Relaxed crystal structures

HfNbGaC (P-3m1), relaxed in r2SCAN:
{"group": "P-3m1", "cell": {"a": 3.209, "c": 13.731}, "sites": [["Hf", "2d", "1/3", "2/3", 0.0924], ["Nb", "2d", "1/3", "2/3", 0.4136], ["Ga", "2d", "1/3", "2/3", 0.7442], ["C", "1a", 0, 0, 0], ["C", "1b", 0, 0, 0.5]]}

HfNbAlC (P-3m1), relaxed in r2SCAN:
{"group": "P-3m1", "cell": {"a": 3.186, "c": 14.126}, "sites": [["Hf", "2d", "1/3", "2/3", 0.0902], ["Nb", "2d", "1/3", "2/3", 0.4141], ["Al", "2d", "1/3", "2/3", 0.7432], ["C", "1a", 0, 0, 0], ["C", "1b", 0, 0, 0.5]]}

HfTaGaC (P-3m1), relaxed in r2SCAN:
{"group": "P-3m1", "cell": {"a": 3.193, "c": 13.705}, "sites": [["Hf", "2d", "1/3", "2/3", 0.0928], ["Ta", "2d", "1/3", "2/3", 0.413], ["Ga", "2d", "1/3", "2/3", 0.7438], ["C", "1a", 0, 0, 0], ["C", "1b", 0, 0, 0.5]]}

TiNbGaC (P-3m1), relaxed in r2SCAN:
{"group": "P-3m1", "cell": {"a": 3.097, "c": 13.517}, "sites": [["Ti", "2d", "1/3", "2/3", 0.0842], ["Nb", "2d", "1/3", "2/3", 0.4082], ["Ga", "2d", "1/3", "2/3", 0.7557], ["C", "1a", 0, 0, 0], ["C", "1b", 0, 0, 0.5]]}
